Relaxed point defects in Sr3ZrGe2O9 (P-3m1)

Each is one defect in a periodic cell, named by the atoms that it adds and removes. Nearby atoms may have rearranged, and its site needn't be the most stable one. Unless it was free, the lattice is the bulk crystal's, which may come from another functional.

One interstitial H atom (Ge6HO27Sr9Zr3, net moment 1 μB), relaxed in r2SCAN with the lattice free:
46
Lattice="-2.7759 -4.84 6.8153 -5.577 -0.0544 -6.8636 -0.0349 -0.1471 -20.5629" pbc="T T T"
Sr -5.6 -0.251 -23.995
O -5.694 -1.814 -21.816
Zr -5.58 -0.185 -20.558
Sr -5.529 -3.463 -19.358
O -4.119 -1.099 -19.439
O -1.445 -1.131 -19.421
Ge -2.777 -1.846 -18.303
O -2.788 -0.318 -17.253
O -5.585 -4.993 -17.196
O -6.955 -2.652 -17.213
O -4.226 -2.618 -17.174
Sr -5.51 -0.195 -17.147
Ge -5.613 -3.391 -16.083
Sr -2.835 -1.762 -15.073
O -6.926 -4.163 -14.955
O -4.263 -4.137 -14.962
O -5.649 -1.801 -15.01
Zr -5.576 -0.153 -13.724
O -4.023 -1.015 -12.673
O -1.418 -1.074 -12.494
O -2.913 -3.462 -12.44
Sr -5.629 -3.415 -12.429
Ge -2.733 -1.907 -11.597
O -3.905 -1.909 -10.25
H -3.226 -0.489 -10.071
Ge -5.607 -3.323 -9.096
O -6.936 -4.141 -8.14
O -5.63 -1.768 -8.076
O -4.232 -4.077 -8.04
Sr -2.74 -1.786 -7.988
Zr -5.577 -0.111 -6.904
O -1.451 -0.963 -5.675
O -4.093 -0.934 -5.69
Sr -5.583 -3.303 -5.631
O -2.833 -3.311 -5.623
Ge -2.823 -1.697 -4.552
O -1.514 -2.434 -3.475
O -5.31 -4.641 -3.437
O -6.968 -2.56 -3.449
O -4.237 -2.316 -3.412
Ge -5.553 -3.187 -2.278
O -6.875 -4.09 -1.264
Sr -2.791 -1.655 -1.267
O -4.211 -3.922 -1.163
O -2.754 -3.299 1.252
Sr -2.95 -4.861 3.386
